Relaxed surfaces of ScSi (Pnma)

Miller indices refer to the conventional cell with roughly a = 7.4 Å, b = 3.7 Å, c = 5.3 Å. A slab's termination, or an adsorbate's site, needn't be the most stable one. Unless it was free, the lattice is the bulk crystal's, which may come from another functional.

A (010) slab (12 Sc and 12 Si atoms), relaxed in r2SCAN:
24
Lattice="5.3355 0 0 0 7.3924 0 0 0 24.055" pbc="T T F"
Si 3.158 0.262 7.302
Si 4.845 3.958 7.302
Sc 0.531 1.331 7.486
Sc 2.136 5.027 7.486
Sc 3.338 2.353 9.218
Si 0.725 3.417 9.242
Sc 4.666 6.049 9.218
Si 1.942 7.114 9.242
Si 3.399 0.291 11.113
Sc 0.624 1.333 11.111
Si 4.604 3.987 11.113
Sc 2.043 5.029 11.111
Sc 3.292 2.363 12.944
Si 0.732 3.406 12.942
Sc 4.711 6.059 12.944
Si 1.936 7.102 12.942
Si 3.393 0.279 14.813
Sc 0.67 1.343 14.838
Si 4.61 3.975 14.813
Sc 1.998 5.039 14.838
Sc 3.199 2.365 16.569
Sc 4.804 6.061 16.569
Si 0.491 3.435 16.753
Si 2.177 7.131 16.753

A (110) slab (16 Sc and 16 Si atoms), relaxed in r2SCAN:
32
Lattice="5.3355 0 0 0 8.2498 0 0 0 27.5687" pbc="T T F"
Sc 4.806 4.294 7.653
Si 2.163 5.211 7.813
Si 4.689 1.642 8.086
Sc 2.067 2.538 8.683
Sc 3.315 7.545 9.013
Si 0.672 0.238 9.455
Si 3.402 4.909 9.818
Sc 0.686 5.791 10.265
Sc 4.708 2.618 10.736
Si 1.949 3.521 11.219
Si 4.616 8.182 11.417
Sc 2.029 0.855 11.891
Sc 3.303 5.91 12.385
Si 0.72 6.84 12.814
Si 3.403 3.23 13.104
Sc 0.637 4.176 13.548
Sc 4.698 0.945 14.021
Si 1.932 1.891 14.465
Si 4.615 6.531 14.755
Sc 2.033 7.461 15.184
Sc 3.306 4.266 15.678
Si 0.72 5.188 16.152
Si 3.387 1.599 16.35
Sc 0.627 2.503 16.832
Sc 4.65 7.579 17.304
Si 1.933 0.212 17.751
Si 4.663 4.883 18.113
Sc 2.02 5.825 18.556
Sc 3.268 2.582 18.886
Si 0.647 3.479 19.483
Si 3.172 8.159 19.756
Sc 0.529 0.827 19.916
